Relaxed point defects in Zr3Sn7O20 (P2/c)

Each is one defect in a periodic cell, named by the atoms that it adds and removes. Nearby atoms may have rearranged, and its site needn't be the most stable one. Unless it was free, the lattice is the bulk crystal's, which may come from another functional.

One O vacancy (O159Sn56Zr24, charge +2), loosely relaxed in r2SCAN:
239
Lattice="0 11.4716 0 0.0404 5.7358 -10.4876 -24.0839 0 0.0497" pbc="T T T"
O -1.29 7.999 -10.17
O -5.864 10.874 -10.183
O -15.442 10.987 -10.171
O -1.302 13.729 -10.162
O -5.864 16.608 -10.182
O -6.097 7.991 -10.098
O -1.063 10.836 -10.08
O -6.098 13.725 -10.1
O -10.737 16.621 -10.051
O -1.056 16.581 -10.078
O -15.512 16.656 -10.088
O -20.497 7.977 -9.956
O -10.923 8.001 -10.039
O -10.734 10.872 -10.047
O -15.693 13.762 -10.011
O -10.91 13.754 -10.029
O -20.422 16.466 -10.021
O -15.823 8.012 -9.872
O -20.334 10.843 -9.934
O -20.531 13.686 -9.95
Sn -4.77 6.692 -9.272
Sn -2.411 9.551 -9.262
Sn -4.769 12.428 -9.272
Sn -2.407 15.294 -9.263
Zr 0.022 6.748 -9.183
Sn -11.994 9.57 -9.154
Zr -7.199 9.632 -9.205
Zr -16.684 9.852 -9.171
Sn -14.325 12.495 -9.189
Zr 0.004 12.464 -9.189
Zr -7.199 15.364 -9.204
Sn -19.469 6.496 -9.131
Sn -14.391 6.725 -9.15
Sn -9.63 6.707 -9.138
Sn -9.632 12.44 -9.137
Sn -11.991 15.327 -9.143
Zr -16.806 15.362 -9.121
Sn -21.619 9.559 -9.035
Sn -19.261 12.415 -9.023
Sn -21.685 15.207 -9.041
O -3.669 5.126 -8.363
O -3.499 7.987 -8.365
O -3.67 10.86 -8.364
O -3.503 13.727 -8.365
O -13.319 5.134 -8.274
O -8.316 7.999 -8.303
O -13.336 10.849 -8.299
O -8.316 13.732 -8.302
O -22.936 5.099 -8.225
O -8.548 5.14 -8.234
O -22.681 7.977 -8.158
O -13.135 8.031 -8.242
O -22.942 10.838 -8.21
O -8.548 10.876 -8.231
O -17.925 13.724 -8.197
O -13.114 13.774 -8.235
O -18.154 5.235 -8.147
O -18.169 10.795 -8.122
O -22.726 13.687 -8.121
O -5.874 6.335 -7.559
O -1.298 9.189 -7.55
O -15.549 12.014 -7.551
O -5.874 12.07 -7.56
O -1.062 6.349 -7.456
O -15.515 6.351 -7.453
O -6.108 9.222 -7.478
O -1.079 12.078 -7.456
O -1.303 14.932 -7.547
O -6.108 14.957 -7.478
O -10.748 6.355 -7.431
O -15.821 9.182 -7.393
O -10.927 9.227 -7.427
O -10.754 12.083 -7.432
O -15.725 14.96 -7.381
O -10.927 14.965 -7.417
O -20.338 6.35 -7.315
O -20.443 9.155 -7.348
O -20.333 12.066 -7.295
O -20.508 14.945 -7.34
Sn -4.777 4.777 -6.651
Sn -4.775 10.513 -6.65
Zr 0.013 4.704 -6.557
Zr -7.205 7.585 -6.585
Sn -2.412 7.64 -6.641
Zr 0.001 10.45 -6.555
Sn -14.402 10.512 -6.567
Zr -7.205 13.319 -6.583
Sn -2.419 13.38 -6.643
Sn -14.375 4.768 -6.548
Sn -9.638 4.788 -6.517
Sn -12.004 7.666 -6.54
Sn -9.64 10.519 -6.517
Zr -16.813 13.312 -6.476
Sn -12.003 13.391 -6.531
Sn -19.249 4.767 -6.402
Sn -21.64 7.647 -6.413
Sn -19.251 10.494 -6.384
Sn -21.626 13.367 -6.406
Zr -16.645 7.546 -6.24
O -8.325 3.487 -5.684
O -3.511 3.475 -5.744
O -3.679 6.341 -5.741
O -13.308 6.367 -5.666
O -8.328 9.221 -5.682
O -3.506 9.211 -5.746
O -13.344 12.112 -5.681
O -3.681 12.078 -5.741
O -17.909 3.493 -5.573
O -13.122 3.472 -5.622
O -22.95 6.345 -5.595
O -8.56 6.35 -5.61
O -17.878 9.172 -5.598
O -13.141 9.219 -5.642
O -22.95 12.078 -5.586
O -8.558 12.078 -5.61
O -22.704 3.475 -5.533
O -18.158 6.358 -5.52
O -22.701 9.221 -5.547
O -18.142 12.06 -5.485
O -5.884 5.138 -4.939
O -15.523 5.21 -4.863
O -6.116 7.989 -4.858
O -1.309 8.008 -4.927
O -15.513 10.885 -4.862
O -5.883 10.872 -4.938
O -6.119 13.725 -4.855
O -1.314 13.741 -4.929
O -10.749 5.128 -4.803
O -1.081 5.109 -4.836
O -10.948 8.002 -4.804
O -1.084 10.85 -4.83
O -10.759 10.871 -4.808
O -10.924 13.718 -4.809
O -20.338 5.128 -4.693
O -20.517 7.999 -4.711
O -15.629 8.024 -4.668
O -20.331 10.848 -4.673
O -20.512 13.746 -4.705
O -15.72 13.741 -4.748
Sn -2.43 3.821 -4.02
Zr -7.22 3.894 -3.962
Sn -4.789 6.692 -4.029
Zr -7.217 9.625 -3.963
Sn -2.429 9.557 -4.018
Sn -4.79 12.428 -4.028
Sn -11.984 3.795 -3.919
Sn -14.3 6.677 -3.899
Sn -9.656 6.703 -3.896
Zr -0.009 6.746 -3.935
Sn -12.023 9.573 -3.915
Sn -14.385 12.441 -3.924
Sn -9.643 12.425 -3.891
Zr -0.007 12.491 -3.937
Sn -21.638 3.837 -3.805
Zr -16.808 3.9 -3.834
Sn -19.27 6.702 -3.782
Sn -21.653 9.558 -3.807
Zr -16.829 9.693 -3.813
Sn -19.273 12.457 -3.779
O -8.335 2.258 -3.061
O -3.521 2.253 -3.123
O -3.691 5.125 -3.119
O -8.334 7.993 -3.062
O -3.519 7.988 -3.123
O -3.691 10.861 -3.118
O -13.13 2.27 -3.003
O -22.957 5.119 -2.97
O -13.279 5.094 -3.047
O -8.569 5.137 -2.989
O -17.912 7.997 -2.973
O -13.112 8.021 -2.993
O -22.961 10.852 -2.972
O -13.331 10.859 -3.028
O -8.562 10.872 -2.985
O -22.731 2.268 -2.924
O -17.935 2.269 -2.918
O -18.146 5.147 -2.86
O -22.73 7.983 -2.924
O -18.158 10.904 -2.868
O -1.323 3.453 -2.308
O -5.894 6.335 -2.316
O -1.322 9.19 -2.304
O -5.893 12.072 -2.314
O -10.946 3.484 -2.17
O -6.128 3.487 -2.235
O -15.467 6.334 -2.236
O -1.092 6.34 -2.207
O -10.758 6.362 -2.179
O -10.937 9.239 -2.186
O -6.127 9.22 -2.234
O -15.528 12.082 -2.217
O -10.763 12.089 -2.18
O -1.091 12.082 -2.21
O -20.524 3.461 -2.084
O -15.742 3.49 -2.078
O -20.343 6.337 -2.06
O -20.539 9.166 -2.109
O -15.745 9.238 -2.119
O -20.37 12.068 -2.072
Sn -2.437 1.903 -1.398
Sn -4.796 4.777 -1.406
Sn -2.437 7.639 -1.398
Sn -4.797 10.512 -1.405
Sn -12.026 1.916 -1.28
Zr -7.224 1.852 -1.34
Zr -0.006 4.694 -1.317
Sn -14.342 4.783 -1.334
Sn -9.661 4.787 -1.272
Zr -7.226 7.584 -1.34
Sn -11.998 7.687 -1.279
Zr -0.01 10.44 -1.318
Sn -14.401 10.528 -1.29
Sn -9.655 10.526 -1.269
Zr -16.855 1.838 -1.198
Sn -21.672 1.904 -1.209
Sn -19.273 4.759 -1.154
Sn -21.669 7.609 -1.195
Zr -16.819 7.552 -1.247
Sn -19.291 10.453 -1.222
O -3.7 0.604 -0.495
O -3.529 3.473 -0.502
O -3.701 6.34 -0.496
O -3.528 9.212 -0.502
O -22.964 0.604 -0.354
O -8.575 0.614 -0.364
O -13.362 0.656 -0.397
O -13.161 3.466 -0.371
O -8.346 3.488 -0.438
O -22.978 6.322 -0.351
O -8.578 6.347 -0.363
O -13.291 6.376 -0.417
O -13.143 9.227 -0.37
O -8.345 9.222 -0.439
O -22.724 3.459 -0.281
O -22.771 9.157 -0.296
O -17.957 9.202 -0.344
O -18.239 0.586 -0.238
O -17.954 3.48 -0.23
O -18.13 6.295 -0.212

One O vacancy (O159Sn56Zr24, charge +1, atomic moments summing to 0.6 μB), loosely relaxed in r2SCAN:
239
Lattice="0 11.4716 0 0.0404 5.7358 -10.4876 -24.0839 0 0.0497" pbc="T T T"
O -1.3 8.002 -10.161
O -15.447 10.947 -10.153
O -5.863 10.873 -10.182
O -1.294 13.742 -10.163
O -5.864 16.608 -10.181
O -6.097 7.989 -10.1
O -1.066 10.856 -10.076
O -6.098 13.724 -10.101
O -15.49 16.627 -10.081
O -1.066 16.59 -10.078
O -20.536 8.001 -9.965
O -10.92 7.997 -10.048
O -10.73 10.863 -10.046
O -15.69 13.737 -10.018
O -10.907 13.747 -10.041
O -10.732 16.609 -10.05
O -15.795 8.005 -9.905
O -20.352 10.866 -9.941
O -20.501 13.732 -9.94
O -20.323 16.607 -9.914
Sn -4.768 6.694 -9.272
Sn -2.403 9.561 -9.261
Sn -4.768 12.431 -9.272
Sn -2.402 15.297 -9.26
Sn -14.391 6.71 -9.162
Zr 0.029 6.758 -9.176
Sn -12.002 9.561 -9.159
Zr -7.201 9.63 -9.207
Zr -16.715 9.805 -9.178
Sn -14.343 12.473 -9.181
Zr 0.029 12.493 -9.176
Zr -7.201 15.364 -9.206
Sn -9.634 6.703 -9.142
Sn -9.636 12.435 -9.14
Sn -11.998 15.315 -9.149
Zr -16.816 15.353 -9.113
Sn -19.247 6.718 -9.019
Sn -21.621 9.555 -9.045
Sn -19.259 12.418 -9.026
Sn -21.612 15.3 -9.034
O -3.673 5.126 -8.363
O -3.504 7.994 -8.362
O -3.672 10.862 -8.364
O -3.501 13.728 -8.363
O -13.307 5.129 -8.271
O -13.131 8.016 -8.253
O -8.314 7.993 -8.308
O -13.328 10.842 -8.292
O -8.314 13.726 -8.306
O -22.95 5.116 -8.219
O -8.546 5.137 -8.234
O -22.94 10.851 -8.217
O -8.547 10.873 -8.232
O -17.91 13.695 -8.198
O -13.107 13.754 -8.247
O -18.125 5.123 -8.102
O -22.712 7.998 -8.138
O -18.181 10.786 -8.133
O -22.708 13.732 -8.146
O -5.874 6.335 -7.56
O -5.874 12.071 -7.56
O -15.508 6.346 -7.457
O -1.074 6.352 -7.456
O -6.109 9.222 -7.479
O -1.306 9.201 -7.542
O -15.542 12.01 -7.533
O -1.071 12.086 -7.455
O -1.306 14.936 -7.54
O -6.108 14.957 -7.479
O -10.742 6.352 -7.43
O -15.816 9.18 -7.405
O -10.926 9.218 -7.434
O -10.749 12.08 -7.431
O -15.706 14.934 -7.382
O -10.923 14.953 -7.425
O -20.373 6.31 -7.296
O -20.477 9.17 -7.338
O -20.341 12.067 -7.304
O -20.507 14.93 -7.32
Sn -4.777 10.513 -6.65
Zr 0.018 4.712 -6.553
Sn -14.383 4.76 -6.552
Sn -4.777 4.777 -6.65
Zr -7.21 7.582 -6.586
Sn -2.412 7.645 -6.64
Zr 0.021 10.445 -6.556
Sn -14.414 10.499 -6.568
Zr -7.21 13.317 -6.584
Sn -2.411 13.379 -6.64
Sn -9.643 4.781 -6.521
Sn -12.013 7.656 -6.545
Sn -9.646 10.512 -6.521
Zr -16.816 13.31 -6.472
Sn -12.01 13.382 -6.535
Sn -19.255 4.765 -6.404
Sn -21.628 7.636 -6.414
Sn -19.262 10.496 -6.394
Sn -21.628 13.375 -6.421
Zr -16.701 7.545 -6.304
O -8.323 3.486 -5.687
O -3.512 3.476 -5.741
O -3.683 6.344 -5.742
O -13.304 6.355 -5.666
O -8.326 9.22 -5.686
O -3.511 9.213 -5.741
O -13.338 12.096 -5.681
O -3.683 12.08 -5.742
O -17.917 3.476 -5.569
O -13.117 3.468 -5.631
O -22.961 6.349 -5.591
O -8.558 6.343 -5.612
O -17.901 9.175 -5.607
O -13.141 9.208 -5.648
O -22.955 12.084 -5.596
O -8.557 12.072 -5.612
O -22.718 3.472 -5.528
O -18.16 6.345 -5.504
O -22.709 9.21 -5.529
O -18.149 12.05 -5.488
O -5.884 5.137 -4.938
O -15.514 5.18 -4.859
O -6.117 7.987 -4.859
O -1.315 8.005 -4.921
O -15.512 10.867 -4.858
O -5.883 10.872 -4.938
O -6.118 13.723 -4.857
O -1.317 13.738 -4.92
O -10.745 5.121 -4.803
O -1.086 5.117 -4.833
O -10.942 7.996 -4.813
O -10.756 10.862 -4.808
O -1.084 10.85 -4.838
O -10.923 13.716 -4.815
O -20.343 5.118 -4.681
O -20.525 7.996 -4.694
O -15.665 7.999 -4.716
O -20.35 10.851 -4.684
O -20.528 13.733 -4.702
O -15.717 13.731 -4.748
Sn -2.423 3.824 -4.017
Zr -7.223 3.892 -3.963
Sn -4.788 6.694 -4.028
Zr -7.219 9.625 -3.965
Sn -2.423 9.56 -4.017
Sn -4.788 12.43 -4.028
Sn -11.996 3.795 -3.923
Sn -14.33 6.674 -3.916
Sn -9.659 6.699 -3.899
Zr 0.006 6.757 -3.929
Sn -12.029 9.562 -3.922
Sn -14.39 12.427 -3.931
Sn -9.649 12.422 -3.894
Zr 0.004 12.487 -3.934
Sn -21.642 3.828 -3.801
Zr -16.822 3.895 -3.843
Sn -19.273 6.694 -3.78
Sn -21.641 9.559 -3.793
Zr -16.855 9.679 -3.823
Sn -19.278 12.442 -3.78
O -8.334 2.252 -3.065
O -3.522 2.256 -3.119
O -3.694 5.125 -3.121
O -8.333 7.988 -3.066
O -3.523 7.993 -3.12
O -3.693 10.861 -3.12
O -13.126 2.259 -3.014
O -22.967 5.12 -2.973
O -13.281 5.1 -3.048
O -8.567 5.135 -2.989
O -17.915 7.986 -2.98
O -13.117 8.006 -3.007
O -22.97 10.851 -2.974
O -13.323 10.851 -3.031
O -8.563 10.868 -2.987
O -22.738 2.265 -2.911
O -17.937 2.259 -2.938
O -18.154 5.143 -2.858
O -22.731 7.997 -2.897
O -18.187 10.877 -2.872
O -1.328 3.465 -2.297
O -5.894 6.336 -2.316
O -1.327 9.201 -2.298
O -5.894 12.072 -2.315
O -10.942 3.477 -2.179
O -6.129 3.487 -2.235
O -15.471 6.338 -2.235
O -10.756 6.358 -2.18
O -1.099 6.353 -2.213
O -10.937 9.226 -2.193
O -6.128 9.221 -2.235
O -15.519 12.069 -2.225
O -10.76 12.086 -2.181
O -1.095 12.086 -2.213
O -20.54 3.474 -2.082
O -15.731 3.493 -2.105
O -20.348 6.354 -2.052
O -20.537 9.205 -2.075
O -15.743 9.228 -2.138
O -20.377 12.079 -2.07
Sn -2.432 1.908 -1.395
Sn -4.797 4.777 -1.406
Sn -2.434 7.647 -1.394
Sn -4.798 10.513 -1.406
Zr -7.229 1.848 -1.341
Sn -12.033 1.912 -1.289
Zr -0.005 4.714 -1.311
Sn -14.356 4.783 -1.338
Sn -9.666 4.781 -1.275
Zr -7.231 7.582 -1.341
Sn -12.012 7.675 -1.285
Zr -0.002 10.445 -1.307
Sn -14.408 10.516 -1.299
Sn -9.663 10.518 -1.273
Zr -16.846 1.836 -1.219
Sn -21.665 1.909 -1.188
Sn -19.284 4.763 -1.155
Sn -21.649 7.643 -1.169
Zr -16.833 7.559 -1.246
Sn -19.294 10.505 -1.153
O -3.704 0.609 -0.498
O -3.532 3.477 -0.498
O -3.704 6.345 -0.498
O -3.532 9.213 -0.497
O -22.984 0.613 -0.355
O -13.353 0.641 -0.405
O -8.576 0.607 -0.366
O -13.154 3.467 -0.385
O -8.345 3.486 -0.442
O -8.577 6.341 -0.364
O -22.981 6.353 -0.352
O -13.297 6.363 -0.413
O -13.138 9.221 -0.382
O -8.344 9.222 -0.442
O -18.172 0.578 -0.278
O -22.76 3.47 -0.28
O -17.957 3.475 -0.27
O -22.734 9.211 -0.274
O -17.95 9.196 -0.347
O -18.136 6.291 -0.218

One Zr vacancy (O160Sn56Zr23, charge -4), loosely relaxed in r2SCAN:
239
Lattice="0 11.4716 0 0.0404 5.7358 -10.4876 -24.0839 0 0.0497" pbc="T T T"
O -1.15 8.415 -10.468
O -5.908 10.896 -10.218
O -5.899 16.633 -10.228
O -6.125 7.981 -10.094
O -15.46 10.865 -10.065
O -6.121 13.718 -10.086
O -1.366 13.725 -10.147
O -15.455 16.597 -10.062
O -1.255 16.563 -10.145
O -15.684 7.996 -10.008
O -10.914 7.995 -10.049
O -10.728 10.857 -10.044
O -1.131 10.989 -10.027
O -20.487 13.714 -9.963
O -15.69 13.727 -10.002
O -10.913 13.73 -10.049
O -10.73 16.594 -10.044
O -20.521 7.984 -9.902
O -20.308 10.828 -9.894
O -20.243 16.553 -9.912
Sn -4.744 6.694 -9.292
Sn -2.354 9.538 -9.291
Sn -4.741 12.419 -9.291
Sn -14.384 6.7 -9.165
Sn -12.008 9.559 -9.153
Zr -7.174 9.633 -9.217
Sn -14.385 12.434 -9.164
Zr 0.035 12.574 -9.177
Sn -12.008 15.294 -9.153
Sn -2.417 15.293 -9.245
Zr -7.171 15.373 -9.214
Sn -9.631 6.699 -9.141
Zr -16.839 9.634 -9.088
Sn -9.63 12.434 -9.142
Sn -21.596 15.294 -9.059
Zr -16.843 15.375 -9.091
Sn -19.27 6.695 -9.012
Sn -21.658 9.539 -9.012
Sn -19.272 12.421 -9.014
O -3.77 5.079 -8.393
O -3.494 7.983 -8.402
O -3.705 10.825 -8.411
O -13.282 5.123 -8.261
O -13.101 7.995 -8.257
O -8.329 7.995 -8.299
O -13.284 10.857 -8.261
O -22.884 10.988 -8.279
O -13.102 13.731 -8.257
O -8.323 13.725 -8.304
O -3.528 13.713 -8.341
O -22.759 5.092 -8.159
O -8.557 5.125 -8.243
O -17.887 7.981 -8.212
O -8.552 10.864 -8.24
O -22.647 13.725 -8.158
O -17.891 13.719 -8.22
O -18.114 5.162 -8.076
O -18.106 10.896 -8.087
O -22.866 8.417 -7.836
O -5.915 6.331 -7.594
O -5.892 12.05 -7.585
O -1.27 14.873 -7.578
O -6.116 9.219 -7.477
O -1.416 9.274 -7.499
O -1.029 12.05 -7.469
O -6.136 14.959 -7.467
O -10.741 6.35 -7.424
O -1.229 6.271 -7.371
O -15.463 6.351 -7.441
O -15.701 9.217 -7.381
O -10.922 9.214 -7.428
O -15.463 12.087 -7.438
O -10.739 12.086 -7.424
O -10.923 14.948 -7.428
O -15.701 14.958 -7.384
O -20.316 6.392 -7.27
O -20.435 9.206 -7.318
O -20.308 12.107 -7.272
O -20.434 14.906 -7.339
Zr 0.028 4.915 -6.772
Sn -4.731 10.494 -6.665
Sn -2.338 13.343 -6.664
Sn -4.773 4.781 -6.648
Zr -7.193 7.578 -6.591
Sn -2.379 7.649 -6.645
Zr -23.929 10.311 -6.644
Zr -7.184 13.298 -6.599
Sn -14.391 4.777 -6.545
Sn -9.641 4.772 -6.521
Zr -16.853 7.568 -6.467
Sn -12.016 7.649 -6.532
Sn -14.395 10.51 -6.542
Sn -9.641 10.51 -6.521
Zr -16.845 13.32 -6.473
Sn -12.019 13.384 -6.532
Sn -19.297 4.779 -6.389
Sn -21.669 7.68 -6.403
Sn -19.27 10.52 -6.382
Sn -21.653 13.413 -6.412
O -3.519 3.46 -5.782
O -3.75 6.372 -5.768
O -3.698 12.084 -5.784
O -8.342 3.471 -5.682
O -8.333 9.221 -5.68
O -3.536 9.182 -5.709
O -17.908 3.492 -5.584
O -13.111 3.477 -5.637
O -13.29 6.348 -5.638
O -8.57 6.345 -5.621
O -17.893 9.222 -5.583
O -13.111 9.212 -5.636
O -22.909 12.038 -5.638
O -13.293 12.084 -5.638
O -8.564 12.076 -5.616
O -22.734 3.485 -5.546
O -18.137 6.315 -5.459
O -22.929 6.361 -5.546
O -18.126 12.066 -5.47
O -22.688 9.235 -5.407
O -5.931 5.147 -4.962
O -5.898 10.88 -4.972
O -1.324 7.951 -4.88
O -1.045 10.795 -4.935
O -6.129 13.714 -4.861
O -1.36 13.653 -4.908
O -15.474 5.125 -4.823
O -10.75 5.12 -4.802
O -1.059 5.089 -4.841
O -15.707 7.982 -4.761
O -10.932 7.994 -4.805
O -6.145 7.987 -4.849
O -15.474 10.858 -4.817
O -10.751 10.855 -4.802
O -15.708 13.729 -4.761
O -10.935 13.728 -4.805
O -20.35 5.101 -4.652
O -20.5 8.009 -4.69
O -20.513 13.745 -4.702
O -20.31 10.833 -4.634
Sn -2.398 3.815 -4.091
Zr -7.209 3.885 -3.975
Sn -4.767 6.707 -4.036
Zr -7.195 9.64 -3.97
Sn -2.33 9.55 -4.013
Sn -4.75 12.425 -4.049
Sn -12.027 3.821 -3.91
Zr -0.01 6.642 -3.884
Sn -14.4 6.693 -3.92
Sn -9.65 6.697 -3.897
Sn -12.028 9.557 -3.909
Zr -24.043 12.378 -3.932
Sn -14.405 12.433 -3.921
Sn -9.655 12.429 -3.898
Sn -21.724 3.814 -3.803
Zr -16.859 3.906 -3.848
Sn -19.305 6.69 -3.768
Zr -16.845 9.622 -3.843
Sn -19.287 12.444 -3.781
Sn -21.656 9.552 -3.725
O -3.742 5.097 -3.183
O -3.704 10.836 -3.164
O -8.346 2.245 -3.059
O -3.556 2.273 -3.127
O -8.344 7.991 -3.057
O -3.543 8.01 -3.115
O -17.908 2.251 -2.97
O -13.123 2.259 -3.013
O -13.302 5.12 -3.016
O -8.579 5.122 -3
O -17.924 7.978 -2.958
O -13.12 7.992 -3.013
O -22.996 10.825 -2.977
O -13.303 10.856 -3.016
O -8.578 10.861 -2.994
O -22.731 2.216 -2.935
O -23.011 5.059 -2.882
O -22.697 7.918 -2.908
O -18.122 10.884 -2.855
O -18.156 5.145 -2.845
O -1.367 3.501 -2.409
O -5.917 12.051 -2.358
O -5.928 6.33 -2.347
O -1.324 9.224 -2.269
O -1.126 12.097 -2.271
O -10.942 3.475 -2.184
O -6.162 3.487 -2.234
O -15.491 6.342 -2.202
O -10.762 6.348 -2.181
O -1.146 6.303 -2.179
O -10.942 9.212 -2.183
O -6.147 9.228 -2.233
O -15.484 12.082 -2.196
O -10.765 12.084 -2.18
O -20.519 3.446 -2.108
O -15.722 3.487 -2.137
O -15.713 9.208 -2.135
O -20.357 6.35 -2.034
O -20.533 9.197 -2.035
O -20.304 12.11 -2.049
Zr -7.202 1.832 -1.351
Sn -2.385 1.945 -1.415
Sn -4.784 4.783 -1.436
Sn -2.402 7.678 -1.406
Sn -4.758 10.514 -1.428
Sn -12.038 1.913 -1.287
Sn -14.413 4.776 -1.297
Sn -9.66 4.773 -1.275
Sn -12.036 7.648 -1.287
Zr -7.21 7.583 -1.344
Sn -14.414 10.509 -1.297
Sn -9.663 10.511 -1.273
Zr -16.862 1.844 -1.227
Sn -21.675 1.912 -1.171
Zr -0.125 4.577 -1.173
Sn -19.324 4.759 -1.154
Sn -21.715 7.609 -1.153
Zr -16.871 7.563 -1.218
Sn -19.28 10.519 -1.17
Zr 0.005 10.652 -1.095
O -3.739 0.654 -0.547
O -3.619 3.47 -0.498
O -3.747 6.371 -0.546
O -3.62 9.17 -0.477
O -22.826 0.536 -0.443
O -13.314 0.614 -0.394
O -8.592 0.614 -0.377
O -13.13 3.478 -0.392
O -8.354 3.48 -0.436
O -13.315 6.351 -0.395
O -8.592 6.35 -0.38
O -13.129 9.212 -0.392
O -8.354 9.221 -0.433
O -22.639 3.538 -0.317
O -17.94 3.483 -0.339
O -23.024 6.314 -0.348
O -17.919 9.223 -0.35
O -18.139 0.595 -0.222
O -18.163 6.314 -0.232
O -22.783 9.139 -0.24
